Relaxed structures from a DFT study of one Ru atom on free-standing pristine monolayer 1H-TaS2

They can include metastable forms and reference structures, such as a clean host or a free molecule. Learned potentials proposed many of the starting structures, and made any amorphous part.

A slab (RuS32Ta16, net moment 2 μB), relaxed in rev-vdW-DF2:
49
Lattice="13.3021 0 0 -6.6511 11.52 0 0 0 17" pbc="T T F"
S 6.64 3.846 6.74
S 4.962 0.938 6.818
S 8.324 0.939 6.813
S -0.005 3.821 6.844
S 3.297 3.834 6.811
S 10 3.841 6.813
S -1.659 6.719 6.844
S 4.979 6.747 6.811
S 8.32 6.753 6.818
S -3.349 9.613 6.849
S 0.003 9.598 6.845
S 3.339 9.613 6.844
S 1.661 6.721 6.855
S 1.628 0.934 6.955
S 11.667 0.944 6.978
S 6.656 9.642 6.955
Ta 6.646 1.951 8.325
Ta 5.007 4.789 8.331
Ta 8.285 4.789 8.325
Ta 3.332 1.935 8.393
Ta 9.939 1.941 8.397
Ta -1.647 4.786 8.404
Ta 1.658 4.785 8.407
Ta -3.32 7.695 8.406
Ta -0.017 7.69 8.412
Ta 3.336 7.691 8.407
Ta 6.641 7.666 8.393
Ta -1.673 10.547 8.406
Ta 1.683 10.554 8.404
Ta 0.019 1.987 8.496
Ta -4.902 10.51 8.522
Ta 4.94 10.509 8.496
S 5.041 0.976 9.923
S 8.239 0.977 9.929
S 6.643 3.845 9.914
S 3.366 3.88 9.934
S 9.925 3.896 9.928
S 4.973 6.664 9.935
S 8.327 6.666 9.923
S -0.002 3.89 10.018
S -1.664 6.711 9.968
S 1.667 6.717 9.958
S -3.27 9.568 10.033
S 0.008 9.606 9.968
S 3.281 9.576 10.018
S 1.935 1.077 10.189
S 11.335 1.136 10.193
S 6.685 9.304 10.189
Ru 13.254 0.027 10.26

A slab (RuS32Ta16, net moment 2 μB), relaxed in rev-vdW-DF2:
49
Lattice="13.3021 0 0 -6.6511 11.52 0 0 0 17" pbc="T T F"
S 11.64 0.985 6.343
S 3.304 9.586 6.343
S 1.658 0.965 6.357
S 4.987 0.959 6.36
S 8.309 0.962 6.369
S 0.007 3.843 6.381
S 3.319 3.844 6.365
S 6.652 3.842 6.361
S 9.968 3.843 6.401
S -1.667 6.722 6.45
S 1.664 6.712 6.381
S 4.983 6.722 6.358
S 8.311 6.719 6.384
S -3.325 9.603 6.385
S -0.008 9.604 6.4
S 6.666 9.592 6.355
Ta 4.973 10.569 7.824
Ta 0.008 1.907 7.94
Ta 3.349 1.933 7.931
Ta 6.618 1.939 7.933
Ta 9.975 1.883 7.947
Ta 1.678 4.791 7.948
Ta 4.988 4.774 7.931
Ta 8.277 4.791 7.947
Ta 3.34 7.678 7.941
Ta 6.619 7.668 7.938
Ta -4.993 10.595 7.938
Ta -1.672 10.598 7.947
Ta 1.693 10.579 7.946
Ta -1.647 4.737 7.971
Ta -3.382 7.711 7.969
Ta 0.064 7.697 7.97
S 1.67 0.971 9.508
S 4.985 0.974 9.514
S 8.298 0.969 9.508
S 11.647 0.981 9.514
S 0.023 3.836 9.525
S 3.332 3.836 9.508
S 6.638 3.835 9.514
S 9.946 3.84 9.51
S -1.668 6.723 9.497
S 1.678 6.702 9.526
S 4.983 6.708 9.508
S 8.294 6.707 9.519
S -3.324 9.624 9.518
S -0.016 9.626 9.51
S 3.311 9.583 9.514
S 6.658 9.597 9.486
Ru 4.989 10.559 10.657

A slab (RuS32Ta16, net moment 2 μB), relaxed in rev-vdW-DF2:
49
Lattice="13.3021 0 0 -6.6511 11.52 0 0 0 17" pbc="T T F"
S 11.651 0.926 6.343
S 0.036 3.847 6.343
S 1.713 0.931 6.358
S 5.023 0.943 6.384
S 8.339 0.945 6.401
S 3.355 3.825 6.358
S 6.686 3.82 6.361
S 10.008 3.822 6.368
S -1.637 6.705 6.401
S 1.704 6.703 6.381
S 5.017 6.703 6.371
S 8.349 6.699 6.361
S -3.294 9.578 6.384
S 0.029 9.583 6.448
S 3.361 9.572 6.381
S 6.679 9.582 6.358
Ta 0.017 1.91 7.825
Ta 3.358 1.936 7.939
Ta 6.673 1.938 7.949
Ta 10.04 1.92 7.946
Ta -1.631 4.744 7.946
Ta 1.705 4.769 7.94
Ta 5.047 4.786 7.933
Ta 8.319 4.797 7.935
Ta 6.693 7.636 7.933
Ta -3.33 7.652 7.949
Ta 3.374 7.652 7.949
Ta -4.986 10.523 7.939
Ta 5.037 10.539 7.94
Ta 0.05 7.6 7.97
Ta -1.685 10.573 7.969
Ta 1.757 10.556 7.97
S 1.7 0.938 9.481
S 11.659 0.922 9.512
S 5.024 0.964 9.521
S 8.332 0.965 9.51
S 0.043 3.842 9.512
S 3.366 3.832 9.51
S 6.685 3.834 9.517
S 9.998 3.828 9.51
S -1.658 6.702 9.51
S 1.72 6.696 9.526
S 5.03 6.696 9.505
S 8.335 6.693 9.517
S -3.311 9.567 9.521
S 0.028 9.584 9.498
S 3.375 9.562 9.526
S 6.678 9.569 9.51
Ru 0.033 1.901 10.657

A slab (RuS32Ta16, net moment 2 μB), relaxed in rev-vdW-DF2:
49
Lattice="13.3021 0 0 -6.6511 11.52 0 0 0 17" pbc="T T F"
S 8.377 1.214 6.115
S -0.113 9.427 6.212
S 11.755 0.982 6.323
S 4.998 1.012 6.381
S 10.036 3.88 6.387
S 6.647 3.958 6.444
S -3.304 9.63 6.422
S 6.718 9.598 6.407
S 1.722 1.027 6.46
S 0.095 3.862 6.515
S 3.361 3.917 6.505
S -1.613 6.68 6.458
S 8.29 6.76 6.468
S 1.814 6.804 6.699
S 4.92 6.851 6.714
S 3.391 9.609 7.291
Ta 1.337 10.843 7.398
Ta 6.662 1.991 7.925
Ta 10.124 1.951 7.886
Ta -1.612 10.609 7.924
Ta -0.016 1.88 8.019
Ta 3.401 1.969 8.02
Ta -1.651 4.747 8.024
Ta 8.4 4.808 7.991
Ta -3.294 7.683 7.984
Ta -0.021 7.675 8.039
Ta -4.978 10.577 7.971
Ru 5.377 10.777 7.97
Ta 1.731 4.781 8.132
Ta 5.013 4.81 8.107
Ta 6.726 7.781 8.1
Ta 3.362 7.546 8.588
S 8.345 0.915 9.374
S 0.193 9.67 9.395
S 1.721 0.983 9.549
S 5.06 0.958 9.53
S -3.245 9.634 9.508
Ta 3.261 10.611 9.52
S 0.012 3.788 9.604
S 6.739 3.82 9.569
S 9.998 3.764 9.553
S -1.654 6.701 9.574
S 8.389 6.716 9.582
S 6.736 9.671 9.613
S 11.581 0.903 9.675
S 3.385 3.81 9.669
S 1.481 6.643 9.786
S 5.233 6.643 9.795
S 3.386 8.827 10.885

A slab (RuS32Ta16, net moment 2 μB), relaxed in rev-vdW-DF2:
49
Lattice="13.3021 0 0 -6.6511 11.52 0 0 0 17" pbc="T T F"
S 11.633 1.2 6.713
S 3.115 9.486 6.713
S 6.855 9.482 6.718
S 4.988 0.97 6.83
S 0.025 3.837 6.842
S 3.331 3.837 6.831
S 6.642 3.835 6.83
S 9.949 3.839 6.845
S 1.678 6.701 6.842
S 8.296 6.7 6.842
S -3.317 9.625 6.842
S -0.013 9.625 6.846
S 1.627 0.939 6.877
S 8.346 0.941 6.876
S -1.668 6.723 6.885
S 4.988 6.761 6.877
Ru 4.986 10.562 7.439
Ta -0.074 1.924 8.425
Ta 3.32 1.917 8.397
Ta 6.655 1.918 8.398
Ta 10.044 1.927 8.427
Ta -1.659 4.736 8.402
Ta 1.676 4.792 8.392
Ta 4.988 4.806 8.397
Ta 8.295 4.796 8.394
Ta -3.386 7.715 8.403
Ta 0.058 7.709 8.402
Ta 3.285 7.742 8.425
Ta 6.691 7.739 8.428
Ta -5.02 10.496 8.428
Ta 1.691 10.497 8.427
Ta -1.668 10.578 8.394
Ta 4.986 10.562 9.708
S -1.668 6.723 9.912
S 1.65 0.954 9.958
S 4.988 0.972 9.963
S 8.323 0.955 9.96
S 3.331 3.837 9.959
S 6.641 3.835 9.963
S 0.035 3.862 9.963
S 9.939 3.866 9.961
S 1.662 6.679 9.963
S 4.987 6.734 9.958
S 8.314 6.678 9.966
S -3.289 9.62 9.967
S -0.041 9.62 9.962
S 11.635 1.307 10.287
S 3.023 9.431 10.287
S 6.946 9.429 10.288

A slab (RuS32Ta16, net moment 2 μB), relaxed in rev-vdW-DF2:
49
Lattice="13.3021 0 0 -6.6511 11.52 0 0 0 17" pbc="T T F"
S 7.117 9.172 6.556
S 1.37 0.766 6.789
S 11.501 1.433 6.779
S 3.307 3.814 6.903
S 4.948 0.943 6.97
S 8.302 0.929 7.019
S 6.617 3.84 6.976
S 0.003 3.932 6.951
S 9.921 3.902 6.956
S 8.371 6.623 7
S -1.608 6.749 7.006
S 1.711 6.779 7.01
S 4.97 6.773 6.988
S -3.221 9.58 6.96
S 0.089 9.651 6.998
Ru 5.794 10.921 7.151
S 3.62 9.783 7.321
Ta -0.037 1.971 8.433
Ta -4.983 10.403 8.438
Ta 3.25 1.919 8.478
Ta 6.616 1.923 8.54
Ta 9.869 2.017 8.54
Ta -1.705 4.814 8.535
Ta 1.716 4.782 8.505
Ta 4.938 4.796 8.504
Ta 6.727 7.753 8.489
Ta -1.628 10.552 8.546
Ta 8.284 4.749 8.567
Ta -3.324 7.689 8.554
Ta 0.044 7.748 8.57
Ta 3.343 7.683 8.628
Ta 1.633 10.569 8.661
Ta 4.96 10.528 9.389
S 1.587 0.901 9.965
S 4.901 0.982 10.066
S 0.004 3.849 10.052
S 3.312 3.777 10.077
S 6.576 3.846 10.097
S 9.967 3.891 10.14
S -1.632 6.73 10.094
S 1.643 6.667 10.117
S 5.014 6.709 10.09
S 8.307 6.697 10.081
S -3.334 9.617 10.092
S 8.278 0.997 10.154
S 11.599 1.192 10.202
S -0.036 9.622 10.186
S 6.841 9.465 10.314
S 3.125 9.469 10.444

A slab (RuS32Ta16, net moment 2 μB), relaxed in rev-vdW-DF2:
49
Lattice="13.3021 0 0 -6.6511 11.52 0 0 0 17" pbc="T T F"
S -0.708 4.154 6.118
S 9.783 3.651 7.208
S -1.648 6.894 7.214
S 1.637 1.02 7.326
S 8.253 6.668 7.332
S 11.648 0.827 7.392
S 8.269 0.873 7.418
S 4.907 0.957 7.445
S 6.584 3.754 7.431
S 6.637 9.517 7.447
S -3.382 9.594 7.396
S -0.029 9.575 7.422
Ta 0.901 3.371 7.48
S 4.947 6.641 7.466
S 3.308 9.496 7.491
S 3.266 3.814 7.623
S 1.616 6.496 7.606
Ta -1.8 4.817 8.42
Ta 10.02 1.795 8.898
Ta 8.302 4.756 8.892
Ta -3.376 7.61 8.869
Ru -0.017 1.456 9.029
Ta 6.611 1.823 9.005
Ta 6.649 7.569 8.98
Ta -0.008 7.68 8.964
Ta 1.634 10.504 9.014
Ta 4.999 10.508 9.027
Ta -5.02 10.57 8.982
Ta -1.72 10.553 8.974
Ta 3.278 1.757 9.112
Ta 5.039 4.736 9.075
Ta 3.335 7.583 9.069
Ta 2.063 4.919 9.6
S -0.032 3.756 9.713
S 10.117 3.816 10.286
S -1.672 6.527 10.311
S 8.356 0.935 10.527
S 8.356 6.634 10.495
S -3.359 9.487 10.485
S 6.675 9.495 10.545
S -0.067 9.553 10.545
S 4.989 0.867 10.61
S 11.593 0.88 10.586
S 6.749 3.763 10.553
S 5.021 6.668 10.617
S 3.332 9.547 10.572
S 1.618 0.832 10.671
S 1.566 6.883 10.786
S 3.509 3.638 10.882

A slab (RuS32Ta16, net moment 2 μB), relaxed in rev-vdW-DF2:
49
Lattice="13.3021 0 0 -6.6511 11.52 0 0 0 17" pbc="T T F"
S 11.297 1.153 6.443
S -0.008 4.047 6.697
S 3.136 9.494 6.697
S 8.102 1.034 6.768
S 9.803 3.978 6.768
S 1.693 6.697 6.884
S -1.677 6.781 6.883
S -0.065 9.573 6.886
S 6.533 3.903 6.994
S 4.859 0.947 7.076
S 3.297 3.716 7.099
S 5.076 6.798 7.099
S 8.255 6.831 7.079
S -3.232 9.541 7.138
S 1.526 0.896 7.464
S 6.633 9.738 7.467
Ta -0.474 2.122 8.064
Ta 4.571 10.862 8.063
Ta 9.771 2.03 8.285
Ta -1.789 4.828 8.343
Ta 1.573 10.651 8.342
Ta 6.631 1.907 8.51
Ta 1.623 4.813 8.461
Ta 8.314 4.815 8.511
Ta 0.022 7.662 8.452
Ta 3.288 7.697 8.461
Ta 4.981 4.798 8.624
Ta -3.252 7.508 8.63
Ta -1.486 10.577 8.631
Ta 3.387 1.835 8.827
Ta 6.747 7.657 8.83
Ta -4.402 10.22 9.074
Ru -6.504 11.428 9.156
S 11.487 1.043 9.88
S -0.069 3.726 9.859
S 3.384 9.708 9.857
S 8.334 0.981 9.982
S 9.965 3.802 9.983
S 1.686 6.7 10.036
S 6.626 3.849 10.107
S -1.504 6.568 10.057
S 0.206 9.53 10.054
S 5.137 0.933 10.246
S 3.223 3.872 10.172
S 8.41 6.598 10.246
S 4.902 6.784 10.174
S -2.814 9.3 10.46
S 1.962 0.716 10.557
S 7.009 9.453 10.556

A slab (RuS32Ta16, net moment 2 μB), relaxed in rev-vdW-DF2:
49
Lattice="13.3021 0 0 -6.6511 11.52 0 0 0 17" pbc="T T F"
S -0.003 4.053 6.811
S -3.143 9.494 6.808
S 3.14 9.497 6.811
S 4.979 0.982 6.922
S 8.32 0.986 6.93
S 3.336 3.826 6.929
S 6.651 3.84 6.932
S 9.958 3.822 6.93
S -1.649 6.731 6.922
S 1.647 6.729 6.918
S 5.006 6.718 6.929
S 8.289 6.717 6.922
S -0.002 9.582 6.922
S 1.6 0.927 6.957
S 11.705 0.922 6.954
S 6.649 9.671 6.957
Ta 3.287 1.898 8.5
Ta 6.637 1.93 8.5
Ta 10.022 1.895 8.5
Ta -0.008 2.466 8.5
Ta -1.759 4.843 8.5
Ta 1.751 4.845 8.5
Ta 5.002 4.792 8.5
Ta 8.298 4.807 8.5
Ta -3.344 7.575 8.5
Ta 3.331 7.581 8.5
Ta 0.001 7.679 8.5
Ta 6.651 7.725 8.5
Ta -4.512 10.285 8.5
Ta 4.512 10.293 8.5
Ta -1.581 10.628 8.5
Ta 1.577 10.622 8.5
Ru -6.649 11.519 8.5
S 1.6 0.927 10.043
S 11.705 0.922 10.046
S 6.649 9.671 10.043
S 4.979 0.982 10.078
S 8.32 0.985 10.07
S 3.336 3.826 10.071
S 6.651 3.84 10.069
S 9.958 3.822 10.07
S -1.649 6.731 10.078
S 1.647 6.729 10.082
S 5.006 6.718 10.071
S 8.289 6.717 10.078
S -0.003 9.582 10.078
S -0.003 4.053 10.189
S -3.143 9.494 10.192
S 3.14 9.497 10.189

A slab (RuS32Ta16, net moment 2 μB), relaxed in rev-vdW-DF2:
49
Lattice="13.3021 0 0 -6.6511 11.52 0 0 0 17" pbc="T T F"
S 11.02 1.335 6.292
S 8.229 0.821 7.215
S 10.068 4.007 7.216
S 4.94 0.95 7.346
S 6.642 3.861 7.265
S 8.311 6.791 7.346
S 1.554 0.965 7.393
S 3.346 3.848 7.406
S 5.004 6.721 7.404
S -1.636 6.758 7.358
S -3.386 9.649 7.361
S -0.006 9.581 7.36
S 6.606 9.714 7.394
S 0.11 3.866 7.511
S 1.685 6.723 7.493
S 3.372 9.514 7.51
Ru 12.444 0.511 7.746
Ta 10.023 1.909 8.53
Ta 6.681 1.941 8.805
Ta 8.324 4.788 8.806
Ta -1.618 4.845 8.911
Ta 5.015 4.802 8.933
Ta -3.304 7.734 8.909
Ta -1.687 10.538 8.909
Ta 1.661 10.523 8.91
Ta 3.334 1.959 8.971
Ta -0.036 7.714 8.98
Ta 6.634 7.673 8.972
Ta -4.989 10.577 8.994
Ta 1.78 4.81 9.069
Ta 3.389 7.597 9.069
Ta 0.381 2.145 9.302
Ta 4.999 10.14 9.302
S 11.685 0.949 9.993
S 8.43 1.006 10.286
S 10.009 3.739 10.286
S 5.083 0.973 10.434
S 6.749 3.798 10.419
S 8.363 6.656 10.435
S -1.697 6.727 10.503
S -3.307 9.604 10.515
S -0.009 9.649 10.5
S 3.46 3.824 10.575
S 5.082 6.634 10.577
S 1.642 6.748 10.585
S 1.827 0.909 10.708
S -0.011 4.038 10.686
S 3.162 9.534 10.686
S 6.792 9.506 10.707

A slab (RuS32Ta16, net moment 2 μB), relaxed in rev-vdW-DF2:
49
Lattice="13.3021 0 0 -6.6511 11.52 0 0 0 17" pbc="T T F"
S 10.882 1.404 6.375
Ru 12.567 0.426 7.233
S 1.638 0.887 7.341
S 10.03 3.95 7.348
S 6.705 9.661 7.342
S 8.251 0.865 7.351
S 4.965 0.953 7.382
S 0.082 3.828 7.433
S 3.338 3.828 7.415
S 6.654 3.843 7.356
S -1.633 6.741 7.428
S 1.716 6.694 7.425
S 5.01 6.72 7.42
S 8.312 6.747 7.383
S 3.383 9.547 7.436
S -3.305 9.593 7.384
S 0 9.573 7.424
Ta 10.154 1.825 8.742
Ta 6.648 1.925 8.909
Ta -1.564 4.762 8.945
Ta 8.315 4.802 8.909
Ta 1.744 10.495 8.947
Ta 3.325 1.932 8.981
Ta 1.713 4.803 9.024
Ta 4.998 4.792 8.963
Ta 0.078 7.647 8.988
Ta 3.349 7.646 9.024
Ta -3.34 7.691 8.959
Ta 6.646 7.686 8.98
Ta -4.929 10.527 8.98
Ta -1.672 10.574 8.959
Ta 0.085 1.98 9.105
Ta 4.987 10.466 9.109
S 8.408 0.984 10.372
S 10.006 3.754 10.375
S 5.027 0.973 10.514
S 11.652 0.959 10.514
S 6.707 3.812 10.492
S -1.663 6.719 10.502
S 8.326 6.685 10.513
S -3.296 9.588 10.548
S 0.002 9.609 10.507
S 1.714 0.92 10.576
S 3.381 3.81 10.562
S 0.018 3.894 10.625
S 1.699 6.703 10.598
S 5.047 6.692 10.557
S 3.293 9.567 10.626
S 6.716 9.581 10.582

A slab (RuS32Ta16, net moment 2 μB), relaxed in rev-vdW-DF2:
49
Lattice="13.3021 0 0 -6.6511 11.52 0 0 0 17" pbc="T T F"
S 1.673 1.123 6.297
S 11.606 1.125 6.296
S -3.187 9.492 6.315
S 3.163 9.493 6.314
S 5.012 1.083 6.426
S 8.262 1.088 6.423
S -0.008 9.583 6.411
S -0.011 3.863 6.488
S -1.692 6.693 6.499
S 1.67 6.691 6.502
S 3.359 3.911 6.559
S 6.637 3.946 6.586
S 9.917 3.916 6.563
S 5.061 6.802 6.704
S 8.216 6.806 6.706
S 6.641 9.652 7.023
Ta -4.622 10.775 7.709
Ta 4.6 10.776 7.706
Ta -1.62 10.649 7.935
Ta 1.6 10.665 7.932
Ta -0.006 1.92 8.007
Ta 3.337 1.907 8.03
Ta 9.942 1.898 8.027
Ta -0.011 7.651 8.018
Ta 6.631 1.945 8.066
Ta -1.642 4.779 8.088
Ta 1.628 4.785 8.091
Ta -3.288 7.693 8.084
Ta 3.275 7.695 8.087
Ta 4.986 4.825 8.191
Ta 8.286 4.824 8.19
Ta 6.637 7.721 8.465
Ru 6.638 10.531 9.272
S -0.008 9.628 9.513
S -3.27 9.679 9.495
S 3.246 9.678 9.493
S 1.581 0.87 9.607
S 11.692 0.87 9.603
S 4.978 0.973 9.595
S 8.296 0.977 9.594
S -0.012 3.776 9.636
S -1.634 6.728 9.633
S 1.61 6.728 9.632
S 3.271 3.8 9.658
S 6.637 3.826 9.722
S 10.007 3.803 9.651
S 4.795 6.723 9.782
S 8.482 6.722 9.781
S 6.64 8.87 10.704

A slab (RuS32Ta16, net moment 2 μB), relaxed in rev-vdW-DF2:
49
Lattice="13.3021 0 0 -6.6511 11.52 0 0 0 17" pbc="T T F"
S 11.499 1.283 6.421
S 2.99 9.436 6.435
S 8.18 1.056 6.689
S -0.027 3.936 6.731
S 9.855 4 6.742
S 1.602 6.664 6.753
S -0.129 9.569 6.779
S 6.44 9.597 6.787
S 3.272 3.749 6.904
S 6.583 3.896 6.902
S -1.727 6.801 6.864
S 5.045 6.754 6.906
S 4.898 0.923 6.951
S 8.303 6.886 7.024
S 1.563 0.696 7.136
S -3.31 9.608 7.269
Ta 4.52 10.774 7.612
Ta 9.87 2.031 8.189
Ta 1.526 10.613 8.211
Ta -0.136 2.068 8.256
Ta -1.717 4.844 8.331
Ta 3.243 7.649 8.258
Ta 6.611 1.871 8.418
Ta 1.642 4.824 8.384
Ta 8.299 4.848 8.435
Ta 0.008 7.637 8.389
Ta 3.326 1.885 8.547
Ta 4.926 4.809 8.459
Ta 6.69 7.933 8.594
Ta -1.427 10.567 8.591
Ta -3.263 7.571 8.652
Ru 6.808 10.942 8.672
Ta -4.218 10.457 9.291
S 11.572 0.797 9.628
S 3.417 9.682 9.57
S 8.383 0.969 9.843
S -0.066 3.831 9.896
S 9.971 3.791 9.901
S 1.712 6.736 9.939
S 3.249 3.855 10.023
S 6.618 3.866 9.974
S -1.511 6.595 10.036
S 4.943 6.814 9.952
S 0.252 9.56 10.011
S 5.02 1.01 10.113
S 8.329 6.677 10.114
S 1.494 1.061 10.168
S 7.003 9.451 10.467
S -2.749 9.277 10.579
